Relaxed structures from a DFT study of interstitial H in amorphous In-Ga oxide (In:Ga = 2:1)

They can include metastable forms and reference structures, such as a clean host or a free molecule. Learned potentials proposed many of the starting structures, and made any amorphous part.

A periodic cell (Ga24In48O108), relaxed in r2SCAN:
180
Lattice="13.1881 0 0 0 13.1881 0 0 0 13.1881" pbc="T T T"
In 8.352 0.989 0.247
In 2.419 0.797 0.272
O 11.874 10.494 0.302
In 0.675 11.001 0.314
O 7.513 7.341 0.398
O 10.524 8.117 0.628
O 10.268 12.838 0.568
O 2.46 6.971 0.708
O 2.551 11.895 0.81
Ga 0.617 7.005 0.935
Ga 8.789 8.558 0.942
O 8.136 10.274 0.918
O 3.794 3.655 0.957
In 11.779 1.035 1.121
O 11.911 3.16 1.088
In 9.994 4.048 1.097
Ga 3.886 10.703 1.186
O 6.455 2.031 1.333
Ga 0.278 4.028 1.318
O 0.661 0.653 1.447
O 7.609 4.79 1.454
O 0.399 8.762 1.487
Ga 11.721 9.24 1.638
O 9.452 2.151 1.732
O 5.605 8.433 1.908
O 7.689 12.946 1.857
O 3.594 0.902 2.09
O 13.055 5.774 2.108
In 9.417 11.842 2.218
O 5.202 11.364 2.296
In 5.698 0.255 2.391
In 6.868 6.672 2.426
In 3.614 7.584 2.408
Ga 6.911 3.413 2.45
O 4.807 5.953 2.532
O 0.549 11.225 2.646
O 1.32 3.573 2.727
O 3.115 9.626 2.658
O 10.099 5.28 2.789
O 8.319 8.276 2.764
In 6.79 10.038 2.807
In 3.31 2.873 2.928
O 10.85 10.419 2.896
O 10.992 0.165 3.086
In 1.817 13.004 3.1
O 11.69 8.063 3.221
O 5.331 3.472 3.462
Ga 11.498 6.245 3.461
In 1.012 9.304 3.528
In 9.66 1.715 3.73
O 1.943 7.308 3.829
O 8.427 10.803 3.918
O 7.932 3.075 4.006
In 1.283 5.252 3.977
In 9.853 8.836 4.08
In 12.121 11.846 4.081
O 6.983 5.754 4.247
Ga 4.945 5.263 4.287
Ga 3.895 10.314 4.256
O 5.678 0.698 4.411
O 2.491 1.495 4.48
O 3.14 4.483 4.537
O 3.155 11.945 4.451
In 8.948 4.963 4.628
O 5.596 9.838 4.678
O 10.591 3.316 4.752
O 12.611 5.554 4.785
O 0.502 12.981 4.834
O 10.036 6.795 4.988
O 8.81 0.455 5.133
O 13.144 10.175 5.139
In 6.175 2.57 5.238
O 4.619 6.905 5.301
O 2.608 9.543 5.405
In 4.024 0.267 5.631
In 8.979 11.587 5.839
Ga 1.143 1.242 5.852
In 2.749 7.501 5.928
O 5.409 4.445 6.022
O 11.063 11.816 5.99
O 9.854 9.39 6.086
Ga 11.352 2.941 6.337
Ga 6.366 9.604 6.344
In 1.451 11.229 6.332
O 7.279 8.049 6.386
O 4.476 2.103 6.608
In 3.316 3.899 6.638
O 1.676 5.764 6.626
In 6.216 6.267 6.633
O 12.447 1.463 6.72
O 8.264 5.384 6.742
In 12.748 6.204 6.73
Ga 8.818 1.244 6.761
O 1.534 2.787 6.846
In 11.813 9.887 6.833
O 7.207 11.159 6.831
In 9.267 7.457 6.9
O 2.186 13.161 6.862
O 7.256 2.168 7.018
O 9.848 2.645 7.341
O 12.994 8.181 7.267
O 12.132 4.181 7.524
O 4.889 12.663 7.471
O 9.378 13.001 7.729
O 10.947 6.628 7.944
O 13.016 11.379 7.886
O 3.034 7.731 7.968
In 11.572 12.927 7.977
O 5.462 9.617 8.074
In 8.29 3.833 8.155
O 2.449 10.677 8.235
In 5.584 1.685 8.319
In 0.237 2.68 8.473
O 3.775 4.704 8.534
Ga 6.197 11.594 8.451
Ga 3.628 9.328 8.583
O 5.965 6.474 8.744
In 3.124 12.698 8.737
In 2.18 5.989 8.814
O 11.073 9.414 8.785
O 8.682 8.239 8.904
Ga 11.322 5.105 9.033
Ga 12.247 7.939 9.11
O 13.153 6.094 9.214
O 6.642 0.137 9.32
O 6.584 3.363 9.358
O 12.236 1.247 9.493
O 9.472 4.97 9.479
In 6.655 8.239 9.547
O 3.916 1.356 9.62
O 7.784 10.907 9.579
Ga 9.59 10.071 9.658
O 8.974 2.011 9.85
O 1.494 3.599 9.843
O 10.533 11.904 9.814
O 1.389 12.856 9.83
In 8.696 13.024 9.752
In 0.672 10.876 9.928
O 4.647 11.581 9.939
Ga 9.241 6.779 9.962
O 0.421 8.805 10.013
In 5.269 5.008 10.135
O 11.885 4.035 10.449
O 3.784 8.946 10.373
O 10.925 7.192 10.602
Ga 2.792 2.453 10.695
O 7.714 6.764 10.918
Ga 0.107 0.541 11.001
In 10.723 2.413 10.998
Ga 7.664 2.776 10.985
O 2.192 6.276 10.97
In 5.357 0.078 11.128
In 0.396 5.04 11.174
O 3.939 3.774 11.341
O 6.293 9.232 11.35
In 1.989 8.298 11.364
Ga 4.639 10.319 11.372
O 9.526 9.95 11.526
O 12.881 11.982 11.593
O 1.48 1.605 11.748
O 6.618 4.137 11.802
O 8.616 12.705 11.826
O 6.725 1.477 11.9
O 1.721 10.237 11.853
In 7.641 10.837 12.023
In 10.807 11.689 12.039
O 11.852 1.165 12.145
O 4.916 6.262 12.082
O 4.07 1.159 12.325
O 9.106 2.868 12.363
Ga 11.07 6.983 12.43
O 5.682 11.621 12.388
O 12.895 6.767 12.521
In 7.874 5.532 12.582
O 9.973 5.539 12.798
In 5.245 2.801 12.92
In 3.215 5.221 12.851
In 5.579 7.991 12.929
O 1.198 4.445 12.987
O 4.081 9.487 13.016

A periodic cell (Ga24HIn48O108, charge +1), relaxed in r2SCAN:
181
Lattice="13.1881 0 0 0 13.1881 0 0 0 13.1881" pbc="T T T"
In 2.504 0.717 0.139
In 8.252 1.008 0.229
O 11.944 10.518 0.311
O 10.104 12.797 0.323
O 7.599 7.238 0.458
In 0.608 11.351 0.542
O 2.619 11.782 0.527
O 2.387 6.967 0.611
O 10.54 8.177 0.619
O 3.755 3.587 0.938
Ga 0.545 7.033 0.917
Ga 4.08 10.749 0.942
In 11.69 0.99 1.047
O 8.176 10.198 0.997
O 11.911 3.1 1.131
In 10.013 4.013 1.128
Ga 8.817 8.468 1.071
O 0.61 0.357 1.202
O 6.395 1.993 1.339
Ga 0.241 4.04 1.321
O 7.595 4.738 1.476
O 0.405 8.77 1.536
O 9.445 2.095 1.694
Ga 11.755 9.251 1.659
O 7.641 12.885 1.8
O 5.679 8.432 1.894
O 3.508 0.865 2.039
O 13.02 5.78 2.09
In 9.414 11.828 2.137
In 3.616 7.645 2.29
In 5.674 0.224 2.398
In 6.843 6.637 2.45
O 5.16 11.331 2.351
Ga 6.871 3.374 2.452
O 4.756 5.971 2.51
O 3.114 9.645 2.585
O 1.312 3.58 2.71
O 0.609 11.272 2.728
O 10.086 5.266 2.796
O 10.92 0.11 2.942
In 3.296 2.87 2.932
O 8.318 8.224 2.852
In 6.805 10.022 2.86
O 10.891 10.456 2.875
In 1.814 13.104 3.106
O 11.652 8.071 3.224
O 5.297 3.468 3.459
Ga 11.45 6.264 3.503
In 1.093 9.335 3.544
In 9.653 1.697 3.714
O 1.969 7.309 3.795
O 8.468 10.811 3.899
O 7.915 3.042 3.988
In 1.264 5.275 3.966
In 9.868 8.882 4.092
Ga 3.914 10.382 4.122
In 12.133 11.909 4.087
Ga 4.905 5.261 4.277
O 6.952 5.713 4.251
O 5.669 0.682 4.398
O 3.086 11.958 4.445
O 0.293 0.234 4.525
O 2.574 1.528 4.5
O 3.111 4.5 4.551
In 8.93 4.95 4.618
O 5.58 9.848 4.646
O 10.565 3.298 4.754
O 12.607 5.605 4.799
O 10.037 6.789 4.991
O 8.85 0.467 5.154
In 6.169 2.553 5.24
O 0.018 10.255 5.171
O 4.63 6.895 5.298
O 2.664 9.542 5.37
In 4.012 0.256 5.625
Ga 1.117 1.274 5.81
In 9.005 11.604 5.837
In 2.769 7.493 5.896
O 5.404 4.431 6.016
O 11.099 11.855 5.972
O 9.846 9.417 6.089
Ga 11.325 2.943 6.345
O 7.276 8.064 6.3
Ga 6.375 9.632 6.292
In 1.534 11.11 6.423
O 4.499 2.078 6.607
In 3.341 3.868 6.637
O 1.611 5.823 6.639
In 6.217 6.273 6.601
O 8.255 5.396 6.711
In 12.701 6.281 6.746
Ga 8.831 1.217 6.807
O 12.427 1.484 6.781
O 1.528 2.807 6.803
In 11.788 9.972 6.841
O 7.193 11.209 6.754
O 2.091 13.111 6.791
In 9.216 7.481 6.874
O 7.261 2.151 7.023
O 9.844 2.638 7.381
O 12.905 8.262 7.381
O 4.836 12.629 7.443
O 12.084 4.235 7.508
O 9.41 12.96 7.75
O 10.853 6.674 7.954
O 2.945 7.769 7.962
O 5.463 9.667 7.977
O 13.02 11.36 7.967
In 8.259 3.839 8.096
In 11.609 12.98 8.089
O 2.499 10.669 8.312
In 5.579 1.727 8.36
In 0.227 2.743 8.421
Ga 6.192 11.617 8.387
O 3.743 4.716 8.525
Ga 3.69 9.299 8.546
O 5.949 6.464 8.7
O 10.877 9.504 8.737
In 3.155 12.8 8.737
In 2.114 5.983 8.787
O 8.498 8.188 8.947
Ga 11.255 5.118 9.03
Ga 11.988 7.968 9.103
O 13.008 6.18 9.235
O 6.625 0.152 9.281
O 3.772 1.539 9.432
O 6.595 3.408 9.355
O 12.316 1.346 9.533
O 9.4 4.958 9.465
O 7.784 10.928 9.473
In 6.421 8.249 9.618
Ga 9.329 9.856 9.61
O 1.418 3.75 9.788
O 1.397 12.916 9.767
In 8.67 12.976 9.783
O 8.956 1.962 9.894
In 0.858 10.884 9.916
Ga 9.049 6.715 9.988
O 4.69 11.663 9.974
O 10.643 12.307 9.998
In 5.252 5.032 10.108
O 4.31 8.788 10.23
O 13.161 8.947 10.249
Ga 2.73 2.585 10.547
O 11.795 4.087 10.483
O 10.719 7.255 10.618
O 2.109 6.279 10.898
Ga 0.184 0.573 10.999
In 10.739 2.364 10.963
Ga 7.667 2.868 10.957
O 7.541 6.631 10.965
In 0.292 5.144 11.164
H 13.075 8.675 11.173
O 3.901 3.799 11.328
O 2.318 10.078 11.283
Ga 4.223 10.416 11.316
In 5.674 13.079 11.303
O 9.582 10.053 11.449
O 6.545 9.194 11.472
O 1.555 1.676 11.704
In 2.794 8.027 11.7
O 13.136 11.95 11.659
O 6.512 4.207 11.811
O 7.88 12.669 11.793
O 6.716 1.629 11.895
In 11.004 11.616 11.946
O 4.603 6.491 12.018
O 11.902 1.138 12.129
In 7.69 10.701 12.179
O 4.215 1.004 12.276
O 9.096 2.941 12.35
Ga 10.995 7.007 12.428
O 12.823 6.875 12.484
In 7.931 5.418 12.622
O 5.271 11.374 12.613
In 5.198 2.763 12.87
In 3.137 5.122 12.871
O 10.002 5.531 12.855
In 5.756 7.974 12.922
O 1.102 4.484 12.962
O 4.012 9.181 13.062

A periodic cell (Ga24HIn48O108, charge +1), relaxed in HSE06:
181
Lattice="13.1881 0 0 0 13.1881 0 0 0 13.1881" pbc="T T T"
In 2.529 0.701 0.137
In 8.276 1.011 0.231
O 11.968 10.515 0.306
O 10.128 12.799 0.308
O 7.571 7.237 0.47
O 2.611 11.777 0.502
O 2.372 6.964 0.618
O 10.514 8.2 0.578
In 0.596 11.39 0.562
O 3.801 3.607 0.938
Ga 0.534 7.036 0.919
Ga 4.092 10.777 0.921
In 11.705 0.999 1.04
O 8.179 10.194 0.985
O 11.931 3.102 1.134
In 10.038 4.007 1.118
Ga 8.8 8.458 1.072
O 0.619 0.358 1.202
Ga 0.26 4.048 1.304
O 6.384 1.995 1.356
O 7.534 4.755 1.477
O 0.38 8.753 1.581
Ga 11.737 9.245 1.645
O 9.455 2.109 1.695
O 7.679 12.915 1.809
O 5.674 8.442 1.909
O 3.496 0.876 2.036
O 13.043 5.771 2.088
In 9.43 11.832 2.119
In 3.599 7.671 2.271
O 5.206 11.355 2.29
In 5.702 0.232 2.408
Ga 6.839 3.388 2.458
O 4.727 6.011 2.549
In 6.811 6.643 2.46
O 3.123 9.655 2.626
O 1.344 3.607 2.688
O 0.622 11.287 2.733
O 10.085 5.215 2.808
O 8.299 8.225 2.849
O 10.926 0.118 2.926
In 3.297 2.873 2.929
In 6.797 10.03 2.851
O 10.894 10.462 2.859
In 1.828 13.11 3.118
O 11.56 8.043 3.181
O 5.271 3.482 3.475
Ga 11.398 6.255 3.546
In 1.109 9.36 3.545
In 9.646 1.699 3.705
O 1.972 7.337 3.815
In 1.258 5.307 3.927
O 8.466 10.811 3.875
O 7.895 3.04 3.982
In 9.845 8.894 4.07
In 12.139 11.918 4.074
O 6.936 5.709 4.246
Ga 3.907 10.366 4.173
Ga 4.879 5.276 4.298
O 5.667 0.704 4.393
O 3.141 11.98 4.41
O 0.298 0.237 4.519
O 2.577 1.529 4.502
O 3.081 4.522 4.575
In 8.896 4.932 4.61
O 5.592 9.865 4.649
O 10.54 3.275 4.779
O 12.623 5.645 4.8
O 10.005 6.752 4.98
O 8.866 0.47 5.152
In 6.162 2.564 5.243
O 0.033 10.26 5.168
O 4.623 6.89 5.346
O 2.671 9.559 5.417
In 4.02 0.259 5.618
Ga 1.125 1.259 5.811
In 9 11.607 5.803
In 2.767 7.5 5.907
O 11.077 11.813 5.917
O 5.393 4.43 6.021
O 9.837 9.381 6.061
O 7.263 8.046 6.331
Ga 6.386 9.625 6.297
Ga 11.315 2.928 6.361
In 1.505 11.092 6.466
O 4.504 2.076 6.604
In 3.336 3.852 6.634
In 6.205 6.261 6.622
O 8.229 5.378 6.71
O 1.601 5.862 6.679
O 7.211 11.202 6.745
Ga 8.837 1.204 6.809
O 12.422 1.477 6.794
O 1.536 2.782 6.812
In 12.705 6.282 6.757
In 11.763 9.973 6.821
O 2.097 13.082 6.776
In 9.21 7.461 6.855
O 7.262 2.135 7.012
O 9.834 2.628 7.393
O 12.87 8.269 7.367
O 4.848 12.656 7.447
O 12.083 4.227 7.513
O 9.444 12.96 7.751
O 10.842 6.667 7.938
O 2.968 7.787 7.966
O 5.471 9.692 7.975
O 12.99 11.362 7.964
In 8.259 3.826 8.087
In 11.619 12.997 8.13
In 5.585 1.685 8.343
O 2.495 10.668 8.328
In 0.236 2.756 8.415
Ga 6.204 11.613 8.378
O 3.723 4.706 8.514
Ga 3.711 9.315 8.549
O 5.93 6.437 8.723
O 10.839 9.496 8.699
In 3.154 12.808 8.732
In 2.134 6.013 8.783
Ga 11.262 5.123 9.032
O 8.477 8.164 8.956
Ga 11.964 7.977 9.084
O 12.992 6.192 9.232
O 6.639 0.139 9.286
O 6.611 3.366 9.345
O 3.775 1.546 9.42
O 9.405 4.947 9.438
O 12.351 1.363 9.537
O 7.798 10.936 9.458
Ga 9.305 9.826 9.591
In 6.421 8.197 9.666
O 1.412 3.737 9.798
O 1.399 12.896 9.761
In 8.684 12.964 9.786
O 8.979 1.939 9.919
In 0.859 10.883 9.926
Ga 9.047 6.689 9.982
O 4.669 11.693 9.966
O 10.666 12.369 10.028
In 5.256 4.955 10.064
O 4.348 8.813 10.238
O 13.082 8.999 10.243
Ga 2.737 2.59 10.543
O 11.792 4.105 10.499
O 10.705 7.239 10.613
O 2.094 6.315 10.871
Ga 0.2 0.578 11.003
In 10.759 2.366 10.966
Ga 7.689 2.845 10.966
O 7.551 6.604 10.967
H 13.101 8.657 11.142
In 0.305 5.151 11.152
O 3.906 3.807 11.326
O 2.316 10.032 11.258
Ga 4.179 10.448 11.288
In 5.693 13.072 11.308
O 9.603 10.075 11.414
O 6.606 9.16 11.497
O 1.596 1.646 11.702
In 2.848 8.008 11.714
O 13.146 11.961 11.665
O 6.523 4.188 11.79
O 7.87 12.649 11.794
O 6.741 1.617 11.919
In 11.025 11.606 11.941
O 11.935 1.174 12.134
O 4.583 6.525 12.074
In 7.729 10.687 12.165
O 4.245 0.999 12.287
O 9.117 2.925 12.353
Ga 10.979 6.996 12.422
O 12.804 6.853 12.496
In 7.896 5.423 12.643
O 5.239 11.358 12.57
In 5.214 2.755 12.87
O 1.123 4.484 12.941
In 3.152 5.121 12.888
O 9.965 5.538 12.878
In 5.748 8.013 12.951
O 3.993 9.18 13.102

A periodic cell (Ga24HIn48O108, charge +1), relaxed in r2SCAN:
181
Lattice="13.1881 0 0 0 13.1881 0 0 0 13.1881" pbc="T T T"
In 2.432 0.807 0.231
In 8.315 1 0.237
O 11.924 10.303 0.185
O 7.53 7.321 0.407
In 0.689 11.243 0.395
O 10.539 8.086 0.64
O 10.325 12.697 0.587
O 2.475 6.988 0.7
O 8.137 10.25 0.917
O 2.653 11.922 0.858
O 11.938 3.125 1.015
O 3.796 3.656 0.952
Ga 0.636 6.954 0.967
Ga 8.8 8.54 0.956
In 11.712 1.015 1.107
In 10.008 4.017 1.11
O 0.577 0.349 1.214
Ga 3.918 10.668 1.215
O 6.454 2.017 1.318
Ga 0.288 4.004 1.313
O 7.625 4.761 1.449
O 0.38 8.68 1.57
O 9.544 2.075 1.689
Ga 11.744 9.114 1.728
O 7.697 12.939 1.835
O 5.611 8.414 1.913
O 3.568 0.925 2.051
O 13.082 5.723 2.141
In 9.402 11.804 2.225
O 5.231 11.345 2.32
In 5.703 0.236 2.381
Ga 6.888 3.408 2.443
In 6.878 6.646 2.425
In 3.625 7.557 2.425
O 4.82 5.928 2.528
O 0.544 11.182 2.619
O 1.296 3.485 2.728
O 3.135 9.601 2.681
O 10.101 5.23 2.806
O 8.324 8.253 2.774
In 6.798 10.002 2.828
O 10.888 10.381 2.831
In 3.316 2.875 2.931
In 1.855 12.993 3.05
O 10.933 0.105 3.076
O 11.662 8.011 3.307
O 5.327 3.452 3.463
In 1.055 9.291 3.549
Ga 11.446 6.202 3.568
In 9.652 1.68 3.719
O 1.957 7.283 3.851
O 8.46 10.762 3.929
O 7.929 3.031 3.972
In 1.263 5.219 3.952
In 9.835 8.83 4.102
In 12.138 11.858 4.074
O 6.985 5.714 4.24
Ga 4.953 5.248 4.289
Ga 3.912 10.298 4.279
O 5.673 0.664 4.396
O 3.12 11.909 4.436
O 2.578 1.481 4.483
O 3.13 4.489 4.521
O 0.393 0.063 4.553
In 8.927 4.91 4.643
O 10.578 3.281 4.749
O 5.612 9.82 4.697
O 12.619 5.513 4.831
O 10.018 6.746 4.998
O 8.775 0.432 5.113
O 0.01 10.229 5.146
In 6.165 2.534 5.228
O 4.646 6.89 5.301
O 2.648 9.5 5.442
In 4.013 0.232 5.618
Ga 1.141 1.233 5.779
In 2.778 7.45 5.947
In 8.982 11.586 5.856
O 5.403 4.419 6.015
O 11.08 11.797 5.979
O 9.867 9.365 6.106
Ga 11.36 2.925 6.332
O 7.289 8.02 6.403
Ga 6.375 9.575 6.366
In 1.496 11.095 6.438
O 4.472 2.069 6.604
In 3.314 3.879 6.627
Ga 8.809 1.249 6.728
O 12.444 1.443 6.723
O 1.703 5.734 6.668
In 6.218 6.236 6.65
O 1.54 2.754 6.806
O 8.262 5.362 6.753
In 12.789 6.197 6.766
In 11.82 9.886 6.843
O 7.207 11.137 6.843
O 2.102 13.089 6.806
In 9.275 7.427 6.913
O 7.254 2.175 7.009
O 9.852 2.631 7.33
O 13.021 8.194 7.277
O 4.83 12.587 7.44
O 12.139 4.166 7.53
O 9.372 13 7.684
O 13.025 11.36 7.919
O 10.968 6.634 7.959
O 3.058 7.705 7.991
In 11.59 12.934 7.956
O 5.474 9.594 8.105
In 8.312 3.816 8.168
In 5.574 1.733 8.32
O 2.456 10.638 8.308
In 0.264 2.669 8.443
Ga 6.167 11.584 8.437
O 3.803 4.676 8.527
Ga 3.648 9.288 8.63
In 3.104 12.699 8.715
In 2.212 5.961 8.846
O 5.974 6.471 8.754
O 11.1 9.422 8.807
O 8.708 8.248 8.92
Ga 11.342 5.097 9.035
Ga 12.269 7.94 9.128
O 13.161 6.094 9.218
O 6.613 0.145 9.272
O 6.585 3.371 9.358
O 12.278 1.252 9.486
O 9.493 4.97 9.481
O 3.886 1.361 9.578
In 6.684 8.225 9.556
Ga 9.604 10.079 9.649
O 7.807 10.931 9.589
O 10.539 11.961 9.744
In 8.668 13.044 9.689
O 8.959 2.031 9.827
O 1.503 3.617 9.82
O 4.654 11.579 9.936
O 1.424 12.816 9.897
Ga 9.267 6.777 9.972
In 0.689 10.853 9.981
In 5.275 5.012 10.138
O 0.421 8.794 10.078
O 3.758 8.97 10.431
O 11.886 4.049 10.479
O 10.936 7.202 10.635
Ga 2.792 2.46 10.684
O 7.74 6.759 10.929
Ga 0.102 0.549 10.995
In 10.7 2.443 10.984
Ga 7.649 2.777 10.979
O 2.198 6.286 10.992
In 5.352 0.079 11.098
In 0.411 5.039 11.181
O 3.934 3.783 11.332
O 6.33 9.235 11.353
Ga 4.694 10.327 11.379
In 1.996 8.305 11.464
O 9.604 10.043 11.522
O 12.869 11.989 11.628
O 1.442 1.645 11.745
O 6.608 4.135 11.801
O 8.644 12.77 11.793
O 6.705 1.475 11.882
In 10.764 11.908 11.912
O 1.601 10.213 11.995
In 7.687 10.858 12.02
O 11.728 1.073 12.093
O 4.932 6.269 12.08
O 4.046 1.185 12.253
O 9.08 2.865 12.359
O 5.736 11.643 12.371
Ga 11.076 6.917 12.451
In 7.879 5.513 12.584
O 12.902 6.763 12.552
H 12.084 9.706 12.627
In 3.231 5.23 12.846
O 9.976 5.495 12.81
In 5.236 2.804 12.907
In 5.603 7.992 12.932
O 1.215 4.459 12.998
O 4.114 9.499 13.016

A periodic cell (Ga24HIn48O108, charge +1), relaxed in HSE06:
181
Lattice="13.1881 0 0 0 13.1881 0 0 0 13.1881" pbc="T T T"
In 2.46 0.77 0.221
In 8.323 1.011 0.237
O 11.952 10.306 0.208
O 7.513 7.314 0.408
In 0.694 11.256 0.416
O 10.524 8.109 0.614
O 10.355 12.699 0.583
O 2.469 6.971 0.714
O 2.673 11.904 0.811
O 8.142 10.243 0.91
O 11.958 3.11 1.048
O 3.83 3.679 0.952
Ga 0.632 6.965 0.975
Ga 8.784 8.528 0.957
In 11.737 1.006 1.098
In 10.04 4.01 1.125
O 0.591 0.322 1.197
Ga 3.939 10.67 1.211
O 6.439 2.018 1.333
Ga 0.307 4.009 1.3
O 7.584 4.773 1.456
O 0.361 8.666 1.633
O 9.538 2.087 1.691
Ga 11.727 9.111 1.736
O 7.721 12.954 1.829
O 5.604 8.412 1.898
O 3.55 0.928 2.05
O 13.109 5.713 2.132
In 9.416 11.811 2.213
O 5.269 11.359 2.283
In 5.726 0.241 2.394
In 6.85 6.645 2.426
In 3.614 7.568 2.408
Ga 6.867 3.416 2.451
O 4.802 5.955 2.568
O 0.58 11.198 2.635
O 1.327 3.506 2.713
O 3.161 9.611 2.681
O 10.096 5.191 2.829
O 8.3 8.254 2.772
In 6.797 9.998 2.814
O 10.895 10.393 2.839
In 3.321 2.88 2.927
O 10.932 0.109 3.07
In 1.865 13.01 3.062
O 11.57 7.987 3.279
O 5.309 3.461 3.477
Ga 11.393 6.198 3.618
In 1.088 9.324 3.559
In 9.65 1.684 3.712
In 1.262 5.242 3.923
O 1.971 7.303 3.858
O 8.457 10.767 3.911
O 7.911 3.027 3.974
In 9.806 8.84 4.091
In 12.145 11.873 4.075
O 6.972 5.711 4.232
Ga 4.936 5.257 4.311
Ga 3.92 10.305 4.288
O 5.67 0.684 4.395
O 3.173 11.934 4.399
O 0.382 0.099 4.526
O 2.588 1.483 4.489
O 3.109 4.502 4.543
In 8.892 4.897 4.647
O 5.619 9.823 4.696
O 10.553 3.264 4.773
O 12.636 5.549 4.828
O 9.985 6.718 5.004
O 8.791 0.441 5.116
O 0.017 10.245 5.147
In 6.153 2.545 5.234
O 4.646 6.883 5.347
O 2.643 9.516 5.434
In 4.018 0.237 5.618
Ga 1.151 1.224 5.776
In 8.975 11.599 5.834
In 2.78 7.458 5.942
O 5.394 4.418 6.024
O 11.065 11.781 5.964
O 9.861 9.343 6.086
Ga 11.344 2.912 6.349
O 7.278 8.006 6.425
Ga 6.385 9.569 6.367
In 1.476 11.073 6.475
O 4.473 2.07 6.614
In 3.308 3.872 6.632
Ga 8.803 1.25 6.732
O 12.432 1.436 6.73
O 1.695 5.765 6.685
In 6.208 6.227 6.674
O 1.545 2.735 6.814
O 8.236 5.352 6.758
In 12.792 6.194 6.772
In 11.798 9.887 6.828
O 7.218 11.132 6.837
O 2.102 13.061 6.789
In 9.267 7.418 6.911
O 7.245 2.17 7.005
O 9.832 2.634 7.341
O 12.981 8.195 7.257
O 4.835 12.599 7.442
O 12.138 4.154 7.533
O 9.383 13.01 7.686
O 10.965 6.625 7.95
O 13.002 11.352 7.92
O 3.054 7.732 7.98
In 11.589 12.936 7.961
O 5.488 9.596 8.109
In 8.302 3.815 8.168
In 5.576 1.718 8.319
O 2.469 10.643 8.3
In 0.265 2.664 8.433
Ga 6.176 11.587 8.435
O 3.774 4.682 8.529
Ga 3.664 9.302 8.627
In 3.109 12.692 8.713
In 2.215 5.996 8.829
O 5.954 6.455 8.774
O 11.066 9.416 8.783
O 8.696 8.212 8.916
Ga 11.344 5.095 9.032
Ga 12.25 7.944 9.103
O 13.159 6.096 9.205
O 6.623 0.146 9.272
O 6.588 3.359 9.359
O 12.306 1.244 9.477
O 9.495 4.964 9.463
O 3.89 1.352 9.578
In 6.697 8.187 9.564
Ga 9.61 10.108 9.647
O 7.829 10.947 9.582
O 10.543 11.973 9.744
In 8.676 13.05 9.693
O 1.482 3.582 9.832
O 8.973 2.025 9.85
O 4.67 11.586 9.929
O 1.435 12.786 9.896
Ga 9.27 6.761 9.973
O 0.41 8.808 10.034
In 0.668 10.857 9.997
In 5.262 4.989 10.141
O 3.736 8.999 10.429
O 11.875 4.065 10.492
O 10.932 7.189 10.638
Ga 2.791 2.454 10.678
O 7.755 6.736 10.943
Ga 0.111 0.549 10.99
In 10.703 2.455 10.998
Ga 7.655 2.776 10.985
O 2.179 6.299 10.967
In 5.372 0.08 11.097
In 0.417 5.035 11.163
O 3.93 3.776 11.332
O 6.341 9.218 11.335
In 1.97 8.308 11.414
Ga 4.725 10.325 11.363
O 9.614 10.068 11.514
O 12.859 11.996 11.622
O 1.479 1.601 11.744
O 6.61 4.133 11.803
O 8.661 12.775 11.797
O 6.719 1.476 11.892
In 10.767 11.914 11.91
O 1.52 10.16 12.026
In 7.707 10.86 12.016
O 11.748 1.1 12.089
O 4.905 6.276 12.071
O 4.08 1.171 12.267
O 5.776 11.638 12.332
O 9.087 2.869 12.363
Ga 11.074 6.913 12.455
In 7.881 5.501 12.603
O 12.897 6.758 12.565
H 12.139 9.719 12.654
In 3.228 5.224 12.847
O 9.973 5.496 12.848
In 5.241 2.8 12.908
In 5.599 7.986 12.917
O 1.22 4.444 12.97
O 4.147 9.518 13.004
